Relaxed crystal structures

Ba3RuP3 (P4/nmm), relaxed in r2SCAN:
{"group": "P4/nmm", "origin": 2, "cell": {"a": 4.254, "c": 24.291}, "sites": [["Ba", "2c", 0.25, 0.25, 0.1111], ["Ba", "2c", 0.25, 0.25, 0.5694], ["Ba", "2c", 0.25, 0.25, 0.7117], ["Ru", "2a", 0.75, 0.25, 0], ["P", "2c", 0.25, 0.25, 0.3505], ["P", "2c", 0.25, 0.25, 0.4406], ["P", "2c", 0.25, 0.25, 0.9553]]}

Ba3RuP3 (Cmce), relaxed in r2SCAN:
{"group": "Cmce", "cell": {"a": 19.339, "b": 6.809, "c": 12.655}, "sites": [["Ba", "8f", 0, 0.1481, 0.3273], ["Ba", "16g", 0.1766, 0.318, 0.1279], ["Ru", "8d", 0.0712, 0, 0], ["P", "8f", 0, 0.2256, 0.0726], ["P", "16g", 0.3497, 0.3407, 0.1179]]}

Ba3RuP3 (P1), relaxed in r2SCAN:
{"group": "P1", "cell": {"a": 8.222, "b": 8.24, "c": 23.169, "alpha": 84.9, "beta": 84.91, "gamma": 90}, "sites": [["Ru", "1a", 0.25, 0, 0], ["Ru", "1a", 0.7531, -0.0013, 0.0002], ["Ru", "1a", 0.2532, 0.4974, 0.0001], ["Ru", "1a", 0.7498, 0.5009, 0.0004], ["Ru", "1a", 0.0033, 0.2476, 0.0002], ["Ru", "1a", -0.0002, 0.7507, 0.0005], ["Ru", "1a", 0.5008, 0.2508, 0.0001], ["Ru", "1a", 0.502, 0.7477, 0.0003], ["P", "1a", 0.9887, 0.9864, 0.0517], ["P", "1a", 0.4897, 0.9878, 0.0468], ["P", "1a", 0.99, 0.4872, 0.047], ["P", "1a", 0.4885, 0.4864, 0.0517], ["P", "1a", 0.7627, 0.7611, 0.954], ["P", "1a", 0.2624, 0.7601, 0.953], ["P", "1a", 0.7642, 0.262, 0.953], ["P", "1a", 0.2636, 0.2606, 0.9536], ["Ba", "1a", 0.1836, 0.6815, 0.125], ["Ba", "1a", 0.7566, 0.2547, 0.125], ["Ba", "1a", 0.2572, 0.18, 0.1269], ["Ba", "1a", 0.6817, 0.7556, 0.1271], ["Ba", "1a", 0.94, 0.938, 0.2457], ["Ba", "1a", 0.44, 0.4379, 0.2457], ["P", "1a", 0.346, 0.8445, 0.2326], ["P", "1a", 0.5406, 0.0379, 0.2326], ["P", "1a", 0.0405, 0.3444, 0.233], ["P", "1a", 0.8458, 0.5378, 0.233], ["Ba", "1a", 0.0773, 0.572, 0.3457], ["Ba", "1a", 0.7526, 0.2539, 0.3457], ["Ba", "1a", 0.2527, 0.072, 0.3457], ["Ba", "1a", 0.5773, 0.7538, 0.3457], ["P", "1a", 0.9063, 0.9043, 0.3804], ["P", "1a", 0.4063, 0.4042, 0.3804], ["P", "1a", 0.387, 0.885, 0.4575], ["P", "1a", 0.887, 0.385, 0.4576], ["Ba", "1a", 0.5489, 0.542, 0.4972], ["Ba", "1a", 0.2051, 0.208, 0.4972], ["Ba", "1a", 0.7051, 0.0421, 0.4971], ["Ba", "1a", 0.049, 0.7081, 0.4971], ["Ba", "1a", 0.3492, 0.8472, 0.6084], ["Ba", "1a", 0.8493, 0.3472, 0.6084], ["P", "1a", 0.7528, 0.7514, 0.601], ["P", "1a", 0.9493, 0.9467, 0.601], ["P", "1a", 0.4492, 0.2514, 0.6012], ["P", "1a", 0.2528, 0.4467, 0.6012], ["Ba", "1a", 0.4966, 0.4947, 0.7118], ["Ba", "1a", 0.1502, 0.1481, 0.7118], ["Ba", "1a", 0.65, 0.9951, 0.7113], ["Ba", "1a", -0.0031, 0.6479, 0.7114], ["P", "1a", 0.3128, 0.8106, 0.7546], ["P", "1a", 0.8127, 0.3106, 0.7546], ["P", "1a", 0.7988, 0.7968, 0.8106], ["P", "1a", 0.2989, 0.2959, 0.8119], ["Ba", "1a", 1.0394, 0.5255, 0.8668], ["Ba", "1a", 0.5311, 0.0394, 0.8667], ["Ba", "1a", 0.03, 1.0244, 0.8671], ["Ba", "1a", 0.5403, 0.5399, 0.867]]}

Ba3RuP3 (P-1), relaxed in r2SCAN:
{"group": "P-1", "cell": {"a": 10.26, "b": 7.402, "c": 5.751, "alpha": 86.33, "beta": 101.79, "gamma": 103.14}, "sites": [["Ru", "2i", 0.0007, 0, 0.248], ["P", "2i", 0.1052, 0.2346, 0.0194], ["P", "2i", 0.1442, 0.887, 0.5598], ["P", "2i", 0.4794, 0.6038, 0.3495], ["Ba", "2i", 0.1889, 0.704, 0.0734], ["Ba", "2i", 0.1965, 0.3834, 0.5463], ["Ba", "2i", 0.4116, 0.2008, 0.1499]]}

Ba3RuP3 (C2/m), relaxed in r2SCAN:
{"group": "C2/m", "cell": {"a": 9.179, "b": 8.726, "c": 11.01, "beta": 100.53}, "sites": [["Ba", "4g", 0, 0.2797, 0], ["Ba", "8j", 0.316, 0.2537, 0.3311], ["Ru", "4i", 0.0516, 0, 0.2215], ["P", "4i", 0.2278, 0, 0.0994], ["P", "4i", 0.8132, 0, 0.105], ["P", "4i", 0.0847, 0, 0.4317]]}

Ba3RuP3 (P-1), relaxed in r2SCAN:
{"group": "P-1", "cell": {"a": 8.084, "b": 8.12, "c": 25.997, "alpha": 94.5, "beta": 84.59, "gamma": 90.04}, "sites": [["Ru", "2i", 0.123, 0.8765, 0.0001], ["Ru", "2i", 0.6263, 0.8738, -0.0001], ["Ru", "2i", 0.1269, 0.3731, -0.0003], ["Ru", "2i", 0.6236, 0.3767, -0.0002], ["P", "2i", 0.8602, 0.8873, 0.0463], ["P", "2i", 0.3613, 0.3858, 0.0461], ["P", "2i", 0.3621, 0.8855, 0.0419], ["P", "2i", 0.8627, 0.3853, 0.0416], ["Ba", "2i", 0.0383, 0.6069, 0.1222], ["Ba", "2i", 0.6349, 0.2046, 0.1217], ["Ba", "2i", 0.1354, 0.1055, 0.1212], ["Ba", "2i", 0.5382, 0.7043, 0.1219], ["Ba", "2i", 0.8036, 0.9507, 0.239], ["Ba", "2i", 0.3038, 0.4185, 0.239], ["P", "2i", 0.2147, 0.8251, 0.2042], ["P", "2i", 0.4095, 0.0188, 0.2062], ["P", "2i", 0.9097, 0.3339, 0.206], ["P", "2i", 0.7147, 0.5264, 0.204], ["Ba", "2i", 0.843, 0.5584, 0.3228], ["Ba", "2i", 0.4885, 0.2588, 0.385], ["Ba", "2i", -0.0116, 0.1832, 0.3851], ["Ba", "2i", 0.3427, 0.8528, 0.3229], ["P", "2i", 0.7186, 0.9156, 0.3534], ["P", "2i", 0.2186, 0.5106, 0.3535], ["P", "2i", 0.2498, 1.0404, 0.4485], ["P", "2i", 0.7498, 0.4338, 0.4484], ["Ba", "2i", -0.0341, 0.2854, 0.5364], ["Ba", "2i", 0.4659, 0.233, 0.5365]]}

Ba3RuP3 (C2/m), relaxed in r2SCAN:
{"group": "C2/m", "cell": {"a": 11.623, "b": 11.673, "c": 23.39, "beta": 93.45}, "sites": [["Ba", "4g", 0, 0.1769, 0], ["Ba", "4i", 0.1273, 0, 0.6307], ["Ba", "4i", 0.3178, 0, 0.2196], ["Ba", "4i", 0.3268, 0, 0.0023], ["Ba", "4i", 0.3403, 0, 0.7733], ["Ba", "4i", 0.3424, 0, 0.381], ["Ba", "8j", 0.0219, 0.1693, 0.2085], ["Ba", "8j", 0.1222, 0.2376, 0.3722], ["Ba", "8j", 0.2358, 0.2365, 0.883], ["Ru", "4h", 0, 0.1266, 0.5], ["Ru", "4h", 0, 0.376, 0.5], ["Ru", "8j", 0.248, 0.375, 0.496], ["P", "4i", 0.0794, 0, 0.9015], ["P", "4i", 0.1016, 0, 0.2995], ["P", "4i", 0.1165, 0, 0.0998], ["P", "4i", 0.1221, 0, 0.4578], ["P", "4i", 0.3849, 0, 0.5505], ["P", "4i", 0.4042, 0, 0.6475], ["P", "8j", 0.0071, 0.4021, 0.1038], ["P", "8j", 0.1304, 0.253, 0.5479], ["P", "8j", 0.2176, 0.2327, 0.7491]]}

Ba3RuP3 (P1), relaxed in r2SCAN:
{"group": "P1", "cell": {"a": 5.873, "b": 5.893, "c": 45.398, "alpha": 88.89, "beta": 90.06, "gamma": 89.73}, "sites": [["Ba", "1a", 0, 0, 0], ["Ba", "1a", 0.4992, 0.4991, 0.0002], ["P", "1a", 0.4991, -0.0071, 0.0422], ["P", "1a", -0.001, 0.4923, 0.0423], ["P", "1a", 0.4987, 0.006, 0.9576], ["P", "1a", -0.0004, 0.5055, 0.9576], ["Ru", "1a", 0.2485, 0.2384, 0.0658], ["Ru", "1a", 0.7499, 0.2387, 0.0658], ["Ru", "1a", 0.2488, 0.7398, 0.0656], ["Ru", "1a", 0.75, 0.7394, 0.0657], ["Ru", "1a", 0.2474, 0.2576, 0.9341], ["Ru", "1a", 0.7498, 0.2579, 0.9343], ["Ru", "1a", 0.2475, 0.7603, 0.9342], ["Ru", "1a", 0.7494, 0.7599, 0.9344], ["P", "1a", -0.0025, -0.016, 0.0908], ["P", "1a", 0.5004, 0.4861, 0.09], ["P", "1a", -0.0041, 0.0109, 0.9096], ["P", "1a", 0.5013, 0.5149, 0.9099], ["Ba", "1a", 0.49, -0.0122, 0.1261], ["Ba", "1a", 0.0166, 0.4754, 0.127], ["Ba", "1a", -0.1281, -0.002, 0.1898], ["P", "1a", 0.3473, 0.2477, 0.1911], ["P", "1a", 0.6444, 0.4761, 0.1807], ["Ba", "1a", 0.4084, 0.7422, 0.2335], ["Ba", "1a", -0.0362, 0.3738, 0.2491], ["P", "1a", -0.1258, 0.884, 0.2598], ["P", "1a", 0.3849, 0.4886, 0.2977], ["Ba", "1a", 0.4813, -0.0014, 0.3099], ["Ba", "1a", -0.09, 0.6181, 0.3232], ["Ba", "1a", 0.4172, 0.3649, 0.3694], ["P", "1a", 0.6858, 0.8705, 0.3824], ["P", "1a", -0.0821, 0.1104, 0.3579], ["Ba", "1a", 0.1998, 0.8863, 0.4216], ["Ba", "1a", -0.1976, 0.3138, 0.4257], ["P", "1a", 0.3125, 0.4037, 0.4416], ["P", "1a", -0.0891, -0.0061, 0.4837], ["Ba", "1a", 0.4303, 0.1038, 0.5041], ["Ba", "1a", 1.0034, 0.5021, 0.5004], ["Ba", "1a", -0.0499, -0.1175, 0.5556], ["P", "1a", 0.2259, 0.3737, 0.568], ["P", "1a", 0.4571, 0.6091, 0.5427], ["Ba", "1a", 0.3396, 0.8175, 0.6108], ["Ba", "1a", -0.2622, 0.3927, 0.6071], ["P", "1a", -0.1503, 0.9102, 0.6272], ["P", "1a", 0.4467, 0.5013, 0.6691], ["Ba", "1a", 0.539, 0.0093, 0.6857], ["Ba", "1a", -0.0337, 0.6106, 0.6896], ["Ba", "1a", 0.4861, 0.3881, 0.7411], ["P", "1a", 0.7621, 0.8804, 0.7539], ["P", "1a", -0.0076, 0.1151, 0.7282], ["Ba", "1a", 0.2723, 0.9022, 0.7913], ["Ba", "1a", -0.1241, 0.3328, 0.7964], ["P", "1a", 0.3852, 0.424, 0.8118], ["P", "1a", -0.0165, 0.0086, 0.855], ["Ba", "1a", 0.49, 0.0384, 0.8721], ["Ba", "1a", 0.0207, 0.5139, 0.873]]}

Ba3RuP3 (P1), relaxed in r2SCAN:
{"group": "P1", "cell": {"a": 8.214, "b": 8.256, "c": 23.606, "alpha": 86.27, "beta": 81.05, "gamma": 89.61}, "sites": [["Ru", "1a", 0.25, 0, 0], ["Ru", "1a", 0.7512, 0.0022, -0.0005], ["Ru", "1a", 0.2515, 0.5005, -0.0011], ["Ru", "1a", 0.7486, 0.5023, -0.0011], ["Ru", "1a", 0.0007, 0.251, -0.0006], ["Ru", "1a", -0.0001, 0.7523, -0.0005], ["Ru", "1a", 0.5012, 0.2526, -0.0003], ["Ru", "1a", 0.4993, 0.7495, -0.0003], ["P", "1a", 0.9784, 0.9925, 0.0493], ["P", "1a", 0.4804, 0.9925, 0.0464], ["P", "1a", 0.979, 0.4933, 0.0454], ["P", "1a", 0.4776, 0.4918, 0.0497], ["P", "1a", 0.7682, 0.7605, 0.9537], ["P", "1a", 0.2727, 0.7576, 0.9512], ["P", "1a", 0.7727, 0.2624, 0.9509], ["P", "1a", 0.2724, 0.2584, 0.9542], ["Ba", "1a", 0.1617, 0.694, 0.122], ["Ba", "1a", 0.7292, 0.262, 0.121], ["Ba", "1a", 0.2301, 0.1934, 0.1233], ["Ba", "1a", 0.6614, 0.7618, 0.1229], ["Ba", "1a", 0.8903, 0.9596, 0.2408], ["Ba", "1a", 0.3955, 0.4552, 0.2413], ["P", "1a", 0.2998, 0.8599, 0.2311], ["P", "1a", 0.494, 0.0541, 0.23], ["P", "1a", 0.9985, 0.3651, 0.2307], ["P", "1a", 0.8022, 0.559, 0.2308], ["Ba", "1a", 0.017, 0.604, 0.3395], ["Ba", "1a", 0.6905, 0.2848, 0.3394], ["Ba", "1a", 0.1853, 0.1, 0.3396], ["Ba", "1a", 0.5125, 0.7779, 0.341], ["P", "1a", 0.8308, 0.937, 0.3748], ["P", "1a", 0.3349, 0.4294, 0.3764], ["P", "1a", 0.2897, 0.9157, 0.4532], ["P", "1a", 0.7976, 0.4244, 0.4505], ["Ba", "1a", 0.4475, 0.5779, 0.4918], ["Ba", "1a", 0.1088, 0.251, 0.4886], ["Ba", "1a", 0.6026, 0.0854, 0.4875], ["Ba", "1a", 0.9394, 0.7526, 0.4889], ["Ba", "1a", 0.2273, 0.9023, 0.5953], ["Ba", "1a", 0.7385, 0.3777, 0.5968], ["P", "1a", 0.6169, 0.8089, 0.595], ["P", "1a", 0.8221, 0.995, 0.5914], ["P", "1a", 0.3327, 0.2901, 0.596], ["P", "1a", 0.1378, 0.4872, 0.5955], ["Ba", "1a", 0.3626, 0.5488, 0.6995], ["Ba", "1a", 0.0199, 0.1976, 0.7152], ["Ba", "1a", 0.5022, 1.0655, 0.7157], ["Ba", "1a", 0.8658, 0.6895, 0.6843], ["P", "1a", 0.1251, 0.8292, 0.7527], ["P", "1a", 0.6908, 0.381, 0.734], ["P", "1a", 0.8611, 0.8776, 0.7906], ["P", "1a", 0.2679, 0.2949, 0.7988], ["Ba", "1a", 0.0343, 0.5497, 0.8658], ["Ba", "1a", 0.5706, 0.0233, 0.8773], ["Ba", "1a", 0.0715, 0.0252, 0.877], ["Ba", "1a", 0.5369, 0.4959, 0.864]]}

Ba3RuP3 (P-1), relaxed in r2SCAN:
{"group": "P-1", "cell": {"a": 8.237, "b": 8.263, "c": 22.983, "alpha": 95.13, "beta": 95.12, "gamma": 89.98}, "sites": [["Ru", "2i", 0.1217, 0.875, -0.0006], ["Ru", "2i", 0.6248, 0.8753, -0.0001], ["Ru", "2i", 0.1278, 0.3721, -0.0001], ["Ru", "2i", 0.6249, 0.3782, 0.0005], ["P", "2i", 0.8858, 0.8893, 0.0511], ["P", "2i", 0.3893, 0.3857, 0.0511], ["P", "2i", 0.383, 0.883, 0.0458], ["P", "2i", 0.8892, 0.3892, 0.0469], ["Ba", "2i", 0.1242, 0.6242, 0.124], ["Ba", "2i", 0.6953, 0.1952, 0.126], ["Ba", "2i", 0.1928, 0.1218, 0.1256], ["Ba", "2i", 0.6218, 0.6925, 0.1255], ["Ba", "2i", 0.9366, 0.9362, 0.2457], ["Ba", "2i", 0.4365, 0.4366, 0.2458], ["P", "2i", 0.3374, 0.8377, 0.2364], ["P", "2i", 0.5324, 0.032, 0.2363], ["P", "2i", 0.0318, 0.3367, 0.2366], ["P", "2i", 0.8366, 0.5313, 0.2366], ["Ba", "2i", 0.1334, 0.6296, 0.3444], ["Ba", "2i", 0.7886, 0.2926, 0.3443], ["Ba", "2i", 0.2888, 0.1297, 0.3443], ["Ba", "2i", 0.6336, 0.7928, 0.3443], ["P", "2i", 0.9717, 0.9712, 0.3851], ["P", "2i", 0.4714, 0.4716, 0.3851], ["P", "2i", 0.4877, 0.9881, 0.4517], ["P", "2i", -0.0122, 0.4878, 0.4517], ["Ba", "2i", 0.3292, 0.333, 0.5], ["Ba", "2i", 0.8291, 0.167, 0.5]]}

Ba3RuP3 (P-1), relaxed in r2SCAN:
{"group": "P-1", "cell": {"a": 8.18, "b": 8.201, "c": 24.058, "alpha": 95.08, "beta": 95.1, "gamma": 89.76}, "sites": [["Ru", "2i", 0.1225, 0.8755, -0.0005], ["Ru", "2i", 0.6257, 0.8745, 0.0001], ["Ru", "2i", 0.1271, 0.3728, -0.0002], ["Ru", "2i", 0.6246, 0.3773, 0.0004], ["P", "2i", 0.8872, 0.8887, 0.0492], ["P", "2i", 0.3883, 0.3867, 0.0488], ["P", "2i", 0.3845, 0.8846, 0.0439], ["P", "2i", 0.8886, 0.3881, 0.0449], ["Ba", "2i", 0.1179, 0.6156, 0.1248], ["Ba", "2i", 0.7016, 0.2041, 0.1259], ["Ba", "2i", 0.202, 0.117, 0.124], ["Ba", "2i", 0.6143, 0.6999, 0.1246], ["Ba", "2i", 0.9405, 0.939, 0.2405], ["Ba", "2i", 0.4377, 0.4367, 0.2483], ["P", "2i", 0.3426, 0.8309, 0.2259], ["P", "2i", 0.5286, 0.0291, 0.2211], ["P", "2i", 0.0364, 0.3425, 0.2207], ["P", "2i", 0.8361, 0.5323, 0.221], ["Ba", "2i", 0.193, 0.6925, 0.3713], ["Ba", "2i", 0.8583, 0.358, 0.3384], ["Ba", "2i", 0.3094, 0.13, 0.3338], ["Ba", "2i", 0.6419, 0.7995, 0.3341], ["P", "2i", 0.9574, 1.0089, 0.3664], ["P", "2i", 0.5126, 0.4457, 0.3827], ["P", "2i", 0.4425, 0.939, 0.4299], ["P", "2i", 1.0166, 0.5363, 0.4582], ["Ba", "2i", 0.317, 0.2996, 0.4972], ["Ba", "2i", 0.7563, 0.1842, 0.4638]]}

Ba3RuP3 (Pnma), relaxed in r2SCAN:
{"group": "Pnma", "cell": {"a": 13.423, "b": 4.338, "c": 13.757}, "sites": [["Ba", "4c", 0.2747, 0.25, 0.2973], ["Ba", "4c", 0.5909, 0.25, 0.4001], ["Ba", "4c", 0.371, 0.25, 0.9874], ["Ru", "4c", 0.549, 0.25, 0.7973], ["P", "4c", 0.5764, 0.25, 0.6293], ["P", "4c", 0.7075, 0.25, 0.8716], ["P", "4c", 0.0101, 0.25, 0.328]]}

Ba3ZnP3 (P1), no spin, relaxed in r2SCAN:
{"group": "P1", "cell": {"a": 8.37, "b": 8.411, "c": 23.069, "alpha": 86.2, "beta": 86.56, "gamma": 90.34}, "sites": [["Zn", "1a", 0.25, 0, 0], ["Zn", "1a", 0.747, 0.0094, 0.0035], ["Zn", "1a", 0.249, 0.4997, 0.0007], ["Zn", "1a", 0.75, 0.4931, 0.0046], ["Zn", "1a", -0.0036, 0.2517, 0.0003], ["Zn", "1a", 0.0026, 0.749, 0.0024], ["Zn", "1a", 0.5013, 0.2487, 0.0027], ["Zn", "1a", 0.4909, 0.7523, 0.0042], ["P", "1a", 0.9928, 0.9975, 0.0645], ["P", "1a", 0.485, 0.9919, 0.0609], ["P", "1a", 0.9955, 0.4849, 0.0598], ["P", "1a", 0.4832, 0.4827, 0.0662], ["P", "1a", 0.7562, 0.7592, 0.9546], ["P", "1a", 0.2569, 0.7599, 0.9439], ["P", "1a", 0.7543, 0.2596, 0.9434], ["P", "1a", 0.2606, 0.2633, 0.9432], ["Ba", "1a", 0.2146, 0.7191, 0.1225], ["Ba", "1a", 0.7505, 0.2558, 0.1331], ["Ba", "1a", 0.2489, 0.2015, 0.1339], ["Ba", "1a", 0.7241, 0.7372, 0.1148], ["Ba", "1a", 0.9234, 0.9423, 0.2478], ["Ba", "1a", 0.4348, 0.4831, 0.2474], ["P", "1a", 0.3199, 0.8915, 0.2386], ["P", "1a", 0.5141, 0.0851, 0.2415], ["P", "1a", 0.0206, 0.3467, 0.2403], ["P", "1a", 0.8313, 0.5403, 0.2342], ["Ba", "1a", 0.0634, 0.595, 0.3451], ["Ba", "1a", 0.7308, 0.275, 0.3465], ["Ba", "1a", 0.2255, 0.1235, 0.3473], ["Ba", "1a", 0.5545, 0.8036, 0.348], ["P", "1a", 0.8987, 0.9213, 0.3816], ["P", "1a", 0.4049, 0.459, 0.3821], ["P", "1a", 0.4048, 0.9443, 0.4602], ["P", "1a", 0.9127, 0.4099, 0.4589], ["Ba", "1a", 0.5893, 0.5942, 0.4976], ["Ba", "1a", 0.2487, 0.2691, 0.4974], ["Ba", "1a", 0.741, 0.0775, 0.4961], ["Ba", "1a", 0.0818, 0.749, 0.4934], ["Ba", "1a", 0.3768, 0.9121, 0.6042], ["Ba", "1a", 0.8991, 0.383, 0.6044], ["P", "1a", 0.7917, 0.7927, 0.5978], ["P", "1a", 0.9854, 0.9855, 0.5984], ["P", "1a", 0.4961, 0.3158, 0.605], ["P", "1a", 0.3027, 0.5067, 0.6048], ["Ba", "1a", 0.5817, 0.5878, 0.7092], ["Ba", "1a", 0.2251, 0.2306, 0.7186], ["Ba", "1a", 0.7048, 0.052, 0.7035], ["Ba", "1a", 0.05, 0.7073, 0.7038], ["P", "1a", 0.3462, 0.8829, 0.7484], ["P", "1a", 0.8753, 0.3493, 0.7483], ["P", "1a", 0.7887, 0.792, 0.7959], ["P", "1a", 0.2871, 0.2917, 0.8471], ["Ba", "1a", -0.0076, 0.519, 0.8653], ["Ba", "1a", 0.5174, 0.999, 0.8652], ["Ba", "1a", 0.0083, 0.0109, 0.8632], ["Ba", "1a", 0.5394, 0.5454, 0.8759]]}

Ba3ZnP3 (Cmce), no spin, relaxed in r2SCAN:
{"group": "Cmce", "cell": {"a": 19.55, "b": 6.667, "c": 13.145}, "sites": [["Ba", "8f", 0, 0.1862, 0.3513], ["Ba", "16g", 0.1731, 0.3016, 0.1299], ["Zn", "8d", 0.0819, 0, 0], ["P", "8f", 0, 0.202, 0.0982], ["P", "16g", 0.3425, 0.3068, 0.1143]]}

Ba3RuP3 (P-1), relaxed in r2SCAN:
{"group": "P-1", "cell": {"a": 5.728, "b": 5.739, "c": 26.027, "alpha": 88.56, "beta": 87.24, "gamma": 89.99}, "sites": [["Ba", "2i", 0.0248, 0.2622, 0.3891], ["Ba", "2i", 0.0449, 0.2865, 0.2362], ["Ba", "2i", 0.1271, 0.9239, 0.9201], ["Ba", "2i", 0.373, 0.6072, 0.078], ["Ba", "2i", 0.4387, 0.232, 0.7631], ["Ba", "2i", 0.4761, 0.2368, 0.6108], ["Ru", "2i", 0.249, 0, 0.5], ["Ru", "2i", 0.249, 0.5, 0.5], ["P", "2i", 0.0097, 0.755, 0.4552], ["P", "2i", 0.077, 0.7971, 0.1802], ["P", "2i", 0.1463, 0.4296, 0.8642], ["P", "2i", 0.3789, 0.1133, 0.0223], ["P", "2i", 0.4602, 0.7303, 0.6984], ["P", "2i", 0.4905, 0.745, 0.543]]}
